Relaxed surfaces of Ca4Bi2O9 (P-3c1)

Miller indices refer to the conventional cell with roughly a = 5.8 Å, c = 15.3 Å. A slab's termination, or an adsorbate's site, needn't be the most stable one. Unless it was free, the lattice is the bulk crystal's, which may come from another functional.

A (0001) slab with H added as an adsorbate (4 Bi, 8 Ca, 1 H and 18 O atoms, net moment 1 μB), relaxed in r2SCAN with the first 24 atoms held:
31
Lattice="5.7529 0 0 -2.8765 4.9822 0 0 0 29.4564" pbc="T T F"
Ca 0 3.321 6.561
O 3.957 0.095 7.208
O 0.981 1.508 7.208
O 3.692 3.379 7.208
Bi 0 0 8.177
Ca 2.876 1.661 8.568
O 1.568 0.054 9.707
O 4.922 1.332 9.707
O 2.139 3.597 9.707
Ca 0 3.321 10.586
Bi 0 0 11.304
O 0.737 1.716 12.172
O -1.759 3.486 12.172
O 1.022 4.763 12.172
Ca 2.876 1.661 13.098
Ca 0 3.321 13.859
O 1.854 0.219 14.784
O 4.636 1.496 14.784
O 2.139 3.267 14.784
Bi 0 0 15.653
Ca 2.876 1.661 16.37
O 0.738 1.385 17.249
O -2.046 3.651 17.249
O 1.308 4.929 17.249
Ca 0.046 3.338 18.217
Bi -2.812 4.903 18.868
O 1.81 3.315 19.817
O -0.909 4.804 19.778
O -0.698 1.858 20.219
Ca 2.89 1.606 20.497
H -0.035 2.502 20.512

A (0001) slab (4 Bi, 8 Ca and 18 O atoms), relaxed in HSE06+D4 with the first 24 atoms held:
30
Lattice="5.7529 0 0 -2.8765 4.9822 0 0 0 29.4564" pbc="T T F"
Ca 0 3.321 6.561
O 3.957 0.095 7.208
O 0.981 1.508 7.208
O 3.692 3.379 7.208
Bi 0 0 8.177
Ca 2.876 1.661 8.568
O 1.568 0.054 9.707
O 4.922 1.332 9.707
O 2.139 3.597 9.707
Ca 0 3.321 10.586
Bi 0 0 11.304
O 0.737 1.716 12.172
O -1.759 3.486 12.172
O 1.022 4.763 12.172
Ca 2.876 1.661 13.098
Ca 0 3.321 13.859
O 1.854 0.219 14.784
O 4.636 1.496 14.784
O 2.139 3.267 14.784
Bi 0 0 15.653
Ca 2.876 1.661 16.37
O 0.738 1.385 17.249
O -2.046 3.651 17.249
O 1.308 4.929 17.249
Ca 0 3.321 18.373
Bi 0 0 18.754
O -0.816 1.588 19.707
O 1.909 3.481 19.707
O -1.093 4.895 19.707
Ca 2.876 1.661 20.328

A (0001) slab with H added as an adsorbate (4 Bi, 8 Ca, 1 H and 18 O atoms, net moment 1 μB), relaxed in HSE06+D4 with the first 24 atoms held:
31
Lattice="5.7529 0 0 -2.8765 4.9822 0 0 0 29.4564" pbc="T T F"
Ca 0 3.321 6.561
O 3.957 0.095 7.208
O 0.981 1.508 7.208
O 3.692 3.379 7.208
Bi 0 0 8.177
Ca 2.876 1.661 8.568
O 1.568 0.054 9.707
O 4.922 1.332 9.707
O 2.139 3.597 9.707
Ca 0 3.321 10.586
Bi 0 0 11.304
O 0.737 1.716 12.172
O -1.759 3.486 12.172
O 1.022 4.763 12.172
Ca 2.876 1.661 13.098
Ca 0 3.321 13.859
O 1.854 0.219 14.784
O 4.636 1.496 14.784
O 2.139 3.267 14.784
Bi 0 0 15.653
Ca 2.876 1.661 16.37
O 0.738 1.385 17.249
O -2.046 3.651 17.249
O 1.308 4.929 17.249
Ca 0.049 3.337 18.204
Bi -2.811 4.897 18.843
O 1.821 3.329 19.77
O -0.924 4.798 19.75
O -0.721 1.843 20.193
Ca 2.87 1.605 20.438
H -0.114 2.521 20.514

A (0001) slab (4 Bi, 8 Ca and 18 O atoms), relaxed in r2SCAN+rVV10:
30
Lattice="5.7387 0 0 -2.8693 4.9698 0 0 0 29.3717" pbc="T T F"
Ca 0 3.313 7.788
O 3.944 0.098 8.439
O 0.982 1.505 8.439
O 3.682 3.367 8.439
Bi 0 0 9.407
Ca 2.869 1.657 9.802
O 1.566 0.057 10.935
O 4.906 1.328 10.935
O 2.135 3.585 10.935
Ca 0 3.313 11.803
Bi 0 0 12.529
O 0.734 1.716 13.391
O -1.751 3.476 13.391
O 1.016 4.748 13.391
Ca 2.869 1.657 14.303
Ca 0 3.313 15.069
O 1.853 0.222 15.981
O 4.62 1.494 15.981
O 2.135 3.254 15.981
Bi 0 0 16.843
Ca 2.869 1.657 17.569
O 0.734 1.385 18.437
O -2.037 3.642 18.437
O 1.303 4.913 18.437
Ca 0 3.313 19.57
Bi 0 0 19.965
O -0.813 1.603 20.932
O 1.887 3.464 20.932
O -1.075 4.872 20.932
Ca 2.869 1.657 21.584

A (10-14) slab (16 Bi, 32 Ca and 72 O atoms), relaxed in r2SCAN+rVV10:
120
Lattice="5.7387 0 0 0 24.9256 0 0 0 27.0124" pbc="T T F"
O 1.993 10.813 7.758
O 4.405 22.318 7.806
O 1.942 3.18 7.919
O 0.483 13.885 8.255
O 4.899 17.304 8.276
O 1.218 21.969 8.311
O 5.176 1.321 8.362
O 0.342 5.279 8.565
O 4.785 9.418 8.575
Ca 0.042 11.484 8.642
Ca 0.05 24.036 8.587
Ca 5.592 20.343 8.726
Bi 0.147 3.206 8.88
Ca 0.018 7.404 8.964
Ca 3.009 1.601 9.138
Ca 2.627 5.171 9.116
Bi 0.017 15.683 9.062
Bi 2.91 9.834 9.241
Ca 2.704 13.756 9.179
Bi 2.974 22.289 9.205
O 2.194 7.883 9.442
Ca 2.944 18.085 9.373
O 1.954 16.023 9.533
O 3.529 20.247 9.565
O 2.186 24.344 9.559
O 4.06 3.577 9.815
O 3.787 11.885 9.806
O 4.456 14.905 10.394
O 4.504 23.285 10.426
O 1.205 2.595 10.548
O 1.294 10.844 10.512
O 0.975 18.996 10.478
O 4.691 6.641 10.77
O 2.149 22.186 11.232
O 3.686 1.166 11.429
O 3.568 9.701 11.371
O 2.04 13.613 11.356
O 3.82 17.877 11.415
O 1.871 5.458 11.452
Bi 2.904 24.234 11.682
Ca 2.873 7.543 11.76
Bi 2.848 11.726 11.763
Ca 2.82 20.091 11.797
Ca 2.907 3.371 11.89
Ca 2.82 15.837 11.883
Ca 0.028 22.487 12.135
Ca 0.036 1.687 12.242
Ca 5.719 9.956 12.21
Ca 5.684 14.066 12.243
Bi 5.697 18.331 12.182
Bi 0.027 5.838 12.301
O 0.652 16.391 12.419
O 1.055 24.552 12.538
O 4.95 20.336 12.605
O 4.97 4.005 12.721
O 4.663 12.052 12.693
O 0.828 7.879 12.781
O 3.983 23.509 13.282
O 1.733 11.1 13.376
O 1.524 19.188 13.427
O 4.215 6.882 13.585
O 4.006 14.969 13.636
O 1.756 2.56 13.73
O 4.911 18.191 14.232
O 1.076 14.017 14.32
O 0.769 22.064 14.291
O 0.788 5.733 14.408
O 4.684 1.517 14.474
O 5.086 9.679 14.593
Bi 5.712 20.232 14.712
Bi 0.042 7.738 14.831
Ca 0.055 12.004 14.77
Ca 0.02 16.113 14.802
Ca 5.703 24.382 14.771
Ca 5.711 3.582 14.878
Ca 2.919 10.233 15.13
Ca 2.831 22.698 15.122
Ca 2.919 5.978 15.215
Bi 2.891 14.343 15.25
Bi 2.835 1.835 15.331
Ca 2.865 18.527 15.252
O 1.919 8.192 15.597
O 2.171 16.369 15.642
O 3.867 20.611 15.56
O 2.053 24.903 15.583
O 3.699 12.456 15.656
O 3.59 3.883 15.78
O 1.047 19.428 16.242
O 4.764 7.073 16.534
O 4.444 15.225 16.501
O 4.534 23.474 16.464
O 1.235 2.785 16.587
O 1.282 11.164 16.619
O 1.951 14.185 17.206
O 1.679 22.492 17.198
O 2.209 5.823 17.447
O 3.553 1.725 17.453
O 3.785 10.046 17.479
Ca 2.795 7.985 17.639
O 3.545 18.186 17.571
Bi 2.764 3.78 17.807
Ca 3.035 12.313 17.833
Bi 2.829 16.235 17.771
Ca 3.111 20.899 17.896
Ca 2.73 24.468 17.874
Bi 5.722 10.386 17.95
Ca 5.721 18.665 18.049
Bi 5.592 22.864 18.132
Ca 0.147 5.726 18.287
Ca 5.689 2.033 18.426
Ca 5.696 14.586 18.371
O 0.953 16.651 18.437
O 5.396 20.79 18.447
O 4.521 4.1 18.702
O 0.84 8.765 18.736
O 0.563 24.748 18.65
O 5.256 12.184 18.757
O 3.797 22.889 19.094
O 1.334 3.751 19.206
O 3.746 15.256 19.254

A (10-12) slab (12 Bi, 24 Ca and 54 O atoms), relaxed in r2SCAN+rVV10:
90
Lattice="5.7387 0 0 0 18.0249 0 0 0 28.5397" pbc="T T F"
O 1.718 5.11 7.71
O 1.151 14.122 7.71
Ca 0.009 6.445 8.198
Ca 2.861 15.458 8.198
O 4.705 4.572 8.792
O 3.903 13.584 8.792
O 3.753 7.313 9.021
O 4.855 16.326 9.021
Bi 2.875 5.289 9.319
Bi 5.733 14.301 9.319
Ca 0.133 2.936 9.714
Ca 2.736 11.948 9.714
O 0.781 0.758 10.032
O 1.258 6.723 10.049
O 2.088 9.77 10.032
O 1.612 15.735 10.049
O 2.196 3.539 10.283
O 0.673 12.551 10.283
Bi 2.828 8.035 10.843
Bi 0.042 17.048 10.843
Ca 2.802 1.353 10.917
Ca 0.068 10.365 10.917
O 3.524 5.947 11.303
O 5.084 14.959 11.303
O 4.671 2.705 11.669
O 4.631 8.612 11.684
O 3.937 11.718 11.669
O 3.977 17.624 11.684
Ca 5.692 6.527 11.928
Ca 2.916 15.539 11.928
Ca 2.872 4.136 12.459
Ca 5.736 13.148 12.459
O 1.7 7.992 12.616
O 1.17 17.004 12.616
O 1.912 1.992 12.921
O 0.958 11.004 12.921
O 0.743 4.662 13.12
O 2.127 13.674 13.12
Bi 0.002 2.598 13.431
Bi 2.867 11.61 13.431
Ca 2.863 0.126 13.941
Ca 0.006 9.138 13.941
O 4.973 6.908 14.164
O 3.635 15.92 14.164
O 4.204 3.927 14.27
O 4.404 12.939 14.27
O 4.973 0.945 14.376
O 3.635 9.958 14.376
Ca 2.863 7.727 14.598
Ca 0.006 16.74 14.598
Bi 0.002 5.255 15.109
Bi 2.867 14.268 15.109
O 0.743 3.192 15.419
O 2.127 12.204 15.419
O 1.912 5.862 15.619
O 0.958 14.874 15.619
O 1.17 8.874 15.923
O 1.7 17.886 15.923
Ca 2.872 3.717 16.081
Ca 5.736 12.73 16.081
Ca 5.692 1.327 16.612
Ca 2.916 10.339 16.612
O 4.671 5.148 16.87
O 3.977 8.254 16.856
O 3.937 14.16 16.87
O 4.631 17.266 16.856
O 3.524 1.907 17.236
O 5.084 10.919 17.236
Ca 2.802 6.5 17.622
Ca 0.068 15.513 17.622
Bi 0.042 8.83 17.696
Bi 2.828 17.843 17.696
O 2.196 4.314 18.257
O 0.673 13.327 18.257
O 1.258 1.13 18.491
O 0.781 7.095 18.507
O 1.612 10.143 18.491
O 2.088 16.108 18.507
Ca 0.133 4.917 18.825
Ca 2.736 13.93 18.825
Bi 2.875 2.564 19.22
Bi 5.733 11.577 19.22
O 3.753 0.54 19.519
O 4.855 9.552 19.519
O 4.705 3.282 19.747
O 3.903 12.294 19.747
Ca 0.009 1.408 20.342
Ca 2.861 10.421 20.342
O 1.718 2.743 20.83
O 1.151 11.756 20.83

A (0001) slab (8 Bi, 16 Ca and 36 O atoms), relaxed in r2SCAN+rVV10 with the first 32 atoms held:
60
Lattice="5.7387 0 0 -2.8693 4.9698 0 0 0 44.4083" pbc="T T F"
Ca 2.869 1.657 14.343
Ca 0 3.313 15.028
O 1.862 0.194 15.998
O 4.64 1.516 15.998
O 2.106 3.26 15.998
Bi 0 0 16.862
Ca 2.869 1.657 17.585
O 4.195 0 18.445
O 0.772 1.337 18.445
O -2.097 3.633 18.445
Ca 0 3.313 19.305
Bi 0 0 20.028
O -0.764 1.71 20.892
O 1.771 3.454 20.892
O -1.007 4.776 20.892
Ca 2.869 1.657 21.862
Ca 0 3.313 22.547
O 3.876 0.194 23.516
O 1.099 1.516 23.516
O 3.633 3.26 23.516
Bi 0 0 24.38
Ca 2.869 1.657 25.104
O 1.544 0 25.963
O -0.772 1.337 25.963
O 2.097 3.633 25.963
Ca 0 3.313 26.823
Bi 0 0 27.546
O 0.764 1.71 28.41
O -1.771 3.454 28.41
O 1.007 4.776 28.41
Ca 2.869 1.657 29.38
Ca 0 3.313 30.065
Ca 0 3.313 7.786
O 3.943 0.099 8.437
O 0.983 1.505 8.437
O 3.681 3.366 8.437
Bi 0 0 9.403
Ca 2.869 1.657 9.805
O 1.566 0.053 10.932
O 4.91 1.329 10.932
O 2.132 3.587 10.932
Ca 0 3.313 11.796
Bi 0 0 12.525
O 0.745 1.712 13.387
O -1.759 3.469 13.387
O 1.014 4.759 13.387
O 1.855 0.211 31.022
O 4.628 1.501 31.022
O 2.124 3.257 31.022
Bi 0 0 31.883
Ca 2.869 1.657 32.613
O 0.737 1.383 33.477
O -2.04 3.64 33.477
O 1.304 4.917 33.477
Ca 0 3.313 34.603
Bi 0 0 35.006
O -0.812 1.604 35.971
O 1.886 3.464 35.971
O -1.074 4.871 35.971
Ca 2.869 1.657 36.622

A (10-10) slab (12 Bi, 24 Ca and 54 O atoms), relaxed in r2SCAN+rVV10:
90
Lattice="5.7387 0 0 0 15.0366 0 0 0 29.9295" pbc="T T F"
Bi 0.047 2.314 7.521
Bi 5.585 7.741 7.642
O 3.799 6.781 7.718
O 1.804 3.28 7.762
O 3.608 14.424 8.416
O 4.532 3.356 8.797
Ca 2.84 5.018 8.786
O 1.036 6.629 8.936
O 1.704 10.341 8.917
O 4.605 13.713 8.941
O 0.63 1.205 9.193
Ca 2.853 1.711 9.162
Ca 2.826 12.182 9.211
Ca 2.739 8.263 9.281
O 4.933 8.813 9.302
O 3.578 6.236 10.704
Ca 0.125 10.361 10.676
Ca 5.685 2.961 10.762
O 1.936 13.542 10.762
Ca 0.019 14.769 10.824
Ca 5.661 7.162 10.912
O 2.138 3.691 10.99
O 3.974 1.286 11.071
O 3.737 11.308 11.113
O 1.719 8.716 11.237
O 0.983 1.339 12.281
O 4.768 8.883 12.331
Bi 2.85 5.325 12.384
Bi 2.848 2.179 12.527
O 4.391 3.765 12.456
O 1.372 11.241 12.471
Bi 2.871 12.86 12.462
O 0.977 6.135 12.649
Bi 2.915 9.713 12.56
O 4.721 13.735 12.656
O 2.076 3.752 13.783
O 3.65 11.308 13.845
O 3.934 6.216 13.917
O 1.772 13.733 13.977
Ca 5.728 0.349 14.137
Ca 5.706 4.614 14.1
Ca 0.025 12.122 14.104
O 3.622 1.327 14.233
Ca 0.02 7.879 14.165
O 2.137 8.846 14.262
O 0.732 6.191 15.668
O 4.986 13.71 15.696
Ca 2.844 2.914 15.825
Ca 2.849 7.158 15.764
Ca 2.902 10.423 15.829
Ca 2.88 14.688 15.793
O 1.098 1.303 15.953
O 4.674 8.82 16.013
O 4.958 3.729 16.084
O 0.793 11.285 16.146
O 3.887 1.301 17.274
O 1.893 8.902 17.28
Bi 5.693 5.324 17.37
Bi 0.021 12.857 17.402
Bi 5.737 2.177 17.467
O 1.498 3.796 17.459
Bi 0.02 9.712 17.546
O 4.217 11.272 17.474
O 3.84 6.153 17.599
O 1.886 13.697 17.648
O 1.151 6.32 18.692
O 4.871 3.729 18.816
O 0.731 11.345 18.94
O 4.634 13.75 18.859
Ca 2.947 7.875 19.018
Ca 2.85 0.268 19.105
O 0.933 1.495 19.167
O 5.03 8.8 19.226
Ca 2.923 12.075 19.167
Ca 2.744 4.676 19.254
O 3.675 6.223 20.628
Ca 0.13 6.773 20.648
Ca 0.043 2.855 20.719
O 2.239 13.832 20.736
Ca 0.017 13.325 20.767
O 4.003 1.324 20.989
O 1.165 4.695 21.012
O 1.833 8.408 20.994
Ca 0.029 10.018 21.143
O 4.076 11.68 21.132
O 5 0.613 21.514
O 4.809 8.255 22.212
O 1.065 11.757 22.167
Bi 3.023 7.295 22.287
Bi 2.822 12.723 22.408

A (11-23) slab (20 Bi, 40 Ca and 90 O atoms), relaxed in r2SCAN+rVV10:
150
Lattice="9.9397 0 0 4.9698 17.3262 0 0 0 27.1429" pbc="T T F"
Bi 10.091 4.458 7.588
Ca 11.769 10.222 7.768
Ca 13.521 15.903 7.916
O 10.029 2.44 8.009
O 13.401 13.774 8.203
O 11.457 8.134 8.332
O 6.378 2.055 8.383
O 5.147 7.783 8.392
O 6.274 10.972 8.435
Ca 8.262 12.016 8.382
Ca 6.756 6.207 8.498
O 8.231 7.964 8.536
O 9.684 13.675 8.471
O 8.409 16.728 8.461
O 6.559 13.656 8.571
Bi 5.095 0.501 8.683
O 3.697 2.17 8.671
O 3.53 10.957 8.744
Ca 1.691 1.09 8.763
O 1.729 4.914 8.778
O 4.909 4.973 8.827
Ca 3.257 6.626 8.783
O 8.49 4.765 8.898
Bi 4.92 12.482 8.892
O 11.566 16.399 8.877
O 9.959 10.555 8.981
O 5.295 16.574 8.981
Ca 8.317 2.527 9.553
Bi 9.869 8.348 9.64
Ca 6.475 9.087 9.718
Ca 11.509 14.041 9.676
Ca 8.187 14.828 9.806
Bi 4.937 3.314 9.946
O 5.121 1.034 10.677
O 8.397 12.442 10.667
O 6.566 6.815 10.79
O 10.1 6.728 10.904
O 4.781 12.364 10.927
O 1.398 0.831 11.047
O 6.683 3.54 11.009
Ca 1.658 4.76 11.001
O 8.519 9.455 10.992
Ca 3.295 10.5 10.973
Bi 5.066 16.374 11.01
O 8.652 0.769 11.052
O 3.259 6.609 11.08
O 11.219 9.389 11.072
O 11.627 12.251 11.086
O 13.298 15.195 11.084
Ca 8.295 5.342 11.246
Bi 9.905 11.133 11.189
O 9.727 3.446 11.3
O 10.108 15.121 11.321
Ca 11.695 16.89 11.348
O 3.517 3.433 11.427
O 6.576 15.092 11.506
O 5.027 9.136 11.578
Bi 4.995 7.028 12.113
Ca 3.365 1.196 12.159
Ca 6.664 12.792 12.171
Bi 9.96 1.802 12.496
Ca 11.581 7.607 12.489
Ca 13.298 13.338 12.535
O 5.026 16.983 13.096
Ca 8.224 9.094 13.25
O 9.707 10.945 13.238
Ca 6.588 3.334 13.337
O 5.183 5.324 13.277
O 11.471 5.371 13.306
O 3.452 11.014 13.256
Bi 9.921 14.934 13.373
O 6.672 10.879 13.492
O 8.626 16.703 13.508
O 1.72 2.213 13.583
O 8.22 5.135 13.56
O 3.611 8.028 13.58
O 6.283 7.971 13.635
O 11.299 16.645 13.563
O 8.237 13.794 13.651
O 8.408 1.977 13.837
Ca 3.351 4.013 13.805
Bi 4.988 9.739 13.77
O 4.757 2.023 13.866
O 5.202 13.728 13.905
O 11.458 13.66 13.887
Ca 6.685 15.58 13.893
O 9.883 7.691 14.047
Bi 9.919 5.545 14.647
Ca 11.552 11.335 14.608
Ca 13.268 17.066 14.654
Bi 4.945 0.32 15.03
Ca 6.575 6.151 14.984
Ca 8.246 11.882 14.972
O 8.334 9.582 15.636
O 9.882 15.537 15.565
O 6.423 3.914 15.716
O 10.152 3.901 15.843
Ca 3.215 7.784 15.795
O 4.802 9.552 15.822
Ca 1.645 2.005 15.897
Bi 5.004 13.541 15.954
O 6.68 0.738 16.063
Ca 8.281 2.588 16.141
O 3.257 3.808 16.134
O 8.542 6.517 16.096
O 11.228 6.579 16.091
Bi 9.844 8.3 16.133
O 11.551 9.478 16.059
O 13.222 12.423 16.057
O 13.631 15.285 16.071
O 9.78 0.619 16.239
O 10.128 12.31 16.216
Ca 11.615 14.173 16.17
O 6.391 15.219 16.151
O 3.374 0.532 16.352
O 4.819 6.313 16.466
O 6.513 12.231 16.475
Bi 5.003 4.033 17.197
Ca 6.722 9.846 17.337
Ca 8.434 15.587 17.425
Ca 3.401 10.632 17.467
Bi 5.04 16.326 17.503
Ca 1.623 4.82 17.59
O 1.449 2.582 18.245
O 9.615 8.099 18.162
O 4.951 14.118 18.162
O 5.031 2.374 18.316
O 3.344 8.275 18.266
Bi 9.989 12.192 18.251
Ca 6.683 0.721 18.36
O 8.211 2.433 18.365
Ca 8.248 6.257 18.38
O 11.379 13.716 18.399
O 6.242 5.177 18.472
Bi 4.844 6.846 18.46
Ca 3.184 1.14 18.645
O 8.351 11.018 18.572
O 6.679 16.709 18.607
O 6.501 7.946 18.682
O 5.226 10.998 18.672
O 8.635 13.701 18.708
O 3.561 5.293 18.76
Ca 6.648 12.658 18.761
O 13.392 16.539 18.811
O 9.763 16.89 18.751
O 11.448 10.9 18.94
O 9.85 4.908 19.134
Ca 11.328 8.77 19.227
Ca 13.08 14.451 19.375
Bi 9.788 2.889 19.555

A (10-10) slab (12 Bi, 24 Ca and 54 O atoms), relaxed in r2SCAN+rVV10:
90
Lattice="5.7387 0 0 0 15.0366 0 0 0 28.3788" pbc="T T F"
O 4.367 5.592 7.633
O 1.371 13.11 7.633
O 4.105 1.418 7.68
Ca 5.611 3.251 7.722
O 1.634 8.936 7.68
Ca 0.128 10.77 7.722
Ca 0.145 7.21 7.762
Ca 5.593 14.728 7.762
O 2.13 3.708 7.893
O 3.609 11.226 7.893
O 0.965 1.292 8.898
O 4.774 8.81 8.898
Bi 2.856 2.094 9.18
Bi 3.056 5.205 9.18
Bi 2.883 9.612 9.18
Bi 2.682 12.724 9.18
O 1.244 6.206 9.386
O 4.494 13.725 9.386
O 4.474 3.551 9.535
O 1.265 11.069 9.535
O 2.1 3.702 10.534
O 3.639 11.221 10.534
O 4.083 6.2 10.695
O 1.655 13.718 10.695
Ca 5.69 0.397 10.91
O 3.529 1.197 10.914
Ca 0.119 4.675 10.927
Ca 0.048 7.915 10.91
O 2.21 8.715 10.914
Ca 5.619 12.193 10.927
Ca 2.911 2.88 12.495
O 0.797 6.245 12.51
Ca 2.932 7.134 12.513
Ca 2.828 10.398 12.495
O 4.941 13.763 12.51
Ca 2.807 14.653 12.513
O 1.102 1.321 12.653
O 4.637 8.84 12.653
O 4.998 3.774 12.852
O 0.741 11.293 12.852
O 3.906 1.309 13.973
O 1.832 8.827 13.973
Bi 0.025 2.18 14.18
O 1.584 3.759 14.189
Bi 0.025 5.339 14.199
Bi 5.714 9.698 14.18
O 4.154 11.277 14.189
Bi 5.714 12.857 14.199
O 3.906 6.209 14.406
O 1.832 13.728 14.406
O 4.998 3.744 15.527
O 0.741 11.262 15.527
O 1.102 6.197 15.726
O 4.637 13.715 15.726
Ca 2.932 0.384 15.866
O 0.797 1.273 15.869
Ca 2.911 4.638 15.884
Ca 2.807 7.902 15.866
O 4.941 8.792 15.869
Ca 2.828 12.156 15.884
Ca 0.119 2.843 17.452
O 3.529 6.321 17.465
Ca 5.69 7.122 17.468
Ca 5.619 10.362 17.452
O 2.21 13.84 17.465
Ca 0.048 14.64 17.468
O 4.083 1.318 17.684
O 1.655 8.837 17.684
O 2.1 3.816 17.845
O 3.639 11.334 17.845
O 4.474 3.967 18.844
O 1.265 11.486 18.844
O 1.244 1.312 18.993
O 4.494 8.83 18.993
Bi 3.056 2.313 19.199
Bi 2.856 5.425 19.199
Bi 2.682 9.831 19.199
Bi 2.883 12.943 19.199
O 0.965 6.226 19.481
O 4.774 13.745 19.481
O 2.13 3.811 20.486
O 3.609 11.329 20.486
Ca 0.145 0.308 20.617
Ca 5.593 7.827 20.617
O 4.367 1.926 20.746
Ca 5.611 4.267 20.657
O 4.105 6.101 20.698
O 1.371 9.444 20.746
Ca 0.128 11.785 20.657
O 1.634 13.619 20.698

A (01-12) slab (12 Bi, 24 Ca and 54 O atoms), relaxed in r2SCAN+rVV10:
90
Lattice="5.7387 0 0 0 18.0249 0 0 0 26.0528" pbc="T T F"
O 4.986 2.505 7.701
O 3.904 5.344 7.708
O 4.889 8.471 7.717
O 3.622 11.518 7.701
O 4.704 14.356 7.708
O 3.719 17.483 7.717
Ca 2.933 1.433 7.871
Ca 3.018 7.503 7.944
Ca 5.675 10.445 7.871
Ca 5.59 16.515 7.944
Bi 5.651 4.459 8.161
Bi 2.957 13.471 8.161
O 1.149 6.017 8.658
O 1.721 15.03 8.658
O 1.547 3.15 8.81
O 1.322 12.162 8.81
O 1.096 0.275 8.879
O 1.773 9.287 8.879
Bi 5.738 1.782 9.719
Ca 5.734 7.867 9.678
Bi 2.87 10.794 9.719
Ca 2.874 16.879 9.678
Ca 2.852 4.771 9.782
Ca 0.017 13.783 9.782
O 3.82 1.161 10.087
O 4.981 3.923 10.053
O 4.788 10.173 10.087
O 3.627 12.935 10.053
O 3.613 6.986 10.233
O 4.995 15.998 10.233
O 0.768 2.04 11.616
O 2.102 11.053 11.616
O 1.019 8.055 11.823
O 1.85 17.067 11.823
O 2.081 5.14 11.905
O 0.788 14.152 11.905
Bi 2.862 7.194 12.138
Bi 0.007 16.206 12.138
Ca 2.865 1.224 12.156
Ca 5.736 4.227 12.17
Ca 0.005 10.236 12.156
Ca 2.872 13.239 12.17
O 3.97 8.757 12.902
O 4.638 17.769 12.902
O 4.399 5.877 13.026
O 4.209 14.889 13.026
O 3.97 2.996 13.151
O 4.638 12.009 13.151
Ca 0.005 1.517 13.897
Bi 2.862 4.559 13.915
Ca 5.736 7.526 13.883
Ca 2.865 10.529 13.897
Bi 0.007 13.571 13.915
Ca 2.872 16.539 13.883
O 2.081 6.613 14.148
O 0.788 15.625 14.148
O 1.019 3.698 14.23
O 1.85 12.71 14.23
O 2.102 0.7 14.437
O 0.768 9.713 14.437
O 3.613 4.767 15.82
O 4.995 13.78 15.82
O 4.788 1.58 15.966
O 4.981 7.83 16
O 3.82 10.592 15.966
O 3.627 16.842 16
Bi 2.87 0.959 16.333
Ca 2.852 6.982 16.27
Bi 5.738 9.971 16.333
Ca 0.017 15.994 16.27
Ca 5.734 3.886 16.375
Ca 2.874 12.899 16.375
O 1.773 2.466 17.174
O 1.547 8.603 17.243
O 1.096 11.478 17.174
O 1.322 17.616 17.243
O 1.149 5.736 17.395
O 1.721 14.748 17.395
Bi 5.651 7.294 17.892
Bi 2.957 16.307 17.892
Ca 3.018 4.25 18.109
Ca 5.59 13.263 18.109
Ca 5.675 1.308 18.182
Ca 2.933 10.32 18.182
O 4.889 3.282 18.336
O 3.904 6.409 18.344
O 3.719 12.295 18.336
O 4.704 15.421 18.344
O 3.622 0.235 18.352
O 4.986 9.248 18.352

A (11-20) slab (16 Bi, 32 Ca and 72 O atoms), relaxed in r2SCAN+rVV10:
120
Lattice="9.9397 0 0 0 15.0366 0 0 0 26.2791" pbc="T T F"
O 6.302 8.84 7.693
O 3.801 3.619 7.935
O 3.426 13.716 7.87
O 6.835 2.677 7.956
O 0.162 8.689 8.03
O 9.6 14.03 8.013
O 3.21 8.722 8.122
O 6.617 13.85 8.169
Bi 4.869 5.629 8.635
Ca 1.52 10.271 8.577
Ca 8.345 12.389 8.624
Ca 8.122 0.472 8.745
O 0.326 5.075 8.652
Ca 8.157 8.048 8.667
Ca 1.589 7.228 8.777
Ca 1.561 14.611 8.811
Bi 5.059 2.269 8.913
Ca 1.753 3.13 8.91
Ca 8.018 4.38 8.941
Bi 4.886 9.575 8.853
Bi 4.95 13.004 8.904
O 3.612 11.239 9.339
O 6.241 11.29 9.321
O 6.805 6.196 9.445
O 3.261 1.423 9.592
O 0.204 1.466 9.688
O 9.755 5.969 9.695
O 3.388 6.172 9.968
O 9.919 11.288 10.037
O 6.259 1.174 10.178
O 5.271 3.941 10.193
O 1.59 8.862 10.591
O 8.335 13.675 10.634
O 5.162 8.807 10.731
O 4.761 13.601 10.848
O 8.209 8.78 10.859
O 1.7 13.731 10.936
O 1.426 3.688 11.036
O 8.634 3.665 10.957
Ca 6.648 7.107 11.611
Bi 9.927 9.683 11.57
Ca 6.646 10.424 11.581
Ca 3.247 12.021 11.574
Bi 9.908 12.844 11.639
Ca 3.364 0.302 11.689
Bi 0.051 2.057 11.681
Ca 3.465 4.584 11.66
Ca 3.306 7.804 11.674
Ca 6.623 14.63 11.742
Ca 6.634 2.821 11.788
Bi 0.035 5.18 11.809
O 8.266 1.236 12.433
O 1.737 6.124 12.429
O 8.597 11.242 12.421
O 1.301 11.267 12.408
O 8.413 6.111 12.746
O 4.8 6.174 12.699
O 1.567 1.263 12.805
O 5.15 1.287 12.802
O 4.938 11.164 12.931
O 9.908 3.645 13.296
O 0.18 8.805 13.425
O 6.537 8.782 13.422
O 3.443 13.63 13.481
O 9.769 13.692 13.528
O 3.627 3.724 13.806
O 6.27 3.748 13.819
O 3.296 8.755 13.794
O 6.707 13.642 13.798
Ca 1.665 10.34 14.439
Bi 5.005 12.699 14.418
Ca 1.653 7.111 14.485
Ca 8.334 7.82 14.538
Bi 5.021 9.576 14.546
Ca 8.276 0.286 14.553
Ca 1.676 2.906 14.646
Bi 4.938 5.326 14.588
Ca 8.435 12.102 14.567
Ca 1.679 14.625 14.616
Bi 4.957 2.165 14.657
Ca 8.217 4.503 14.653
O 6.396 11.206 15.191
O 6.67 6.212 15.291
O 3.664 11.183 15.27
O 3.239 1.262 15.368
O 9.731 6.083 15.379
O 0.192 1.289 15.496
O 6.56 1.344 15.636
O 3.365 6.156 15.593
O 1.289 8.692 16.049
O 0.301 11.459 16.034
O 4.949 3.77 16.19
O 8.358 13.691 16.259
O 5.174 8.984 16.539
O 4.785 13.488 16.533
O 8.231 8.941 16.635
O 1.835 13.714 16.782
O 8.582 3.721 16.888
O 1.271 3.772 16.906
Bi 9.919 5.486 17.323
Bi 0.089 9.787 17.314
Ca 6.723 10.648 17.317
Ca 3.048 11.898 17.286
Bi 9.856 2.057 17.374
Ca 6.531 7.093 17.416
Ca 3.152 7.99 17.482
Ca 6.558 14.746 17.45
Ca 3.187 0.53 17.56
Ca 3.375 4.871 17.603
O 5.296 12.593 17.575
Bi 9.839 13.147 17.592
Ca 6.49 2.753 17.65
O 8.18 1.203 18.105
O 1.648 6.332 18.058
O 5.132 1.17 18.197
O 4.63 6.511 18.214
O 1.865 10.195 18.271
O 8.771 11.137 18.292
O 8.396 6.198 18.357
O 1.332 1.322 18.534
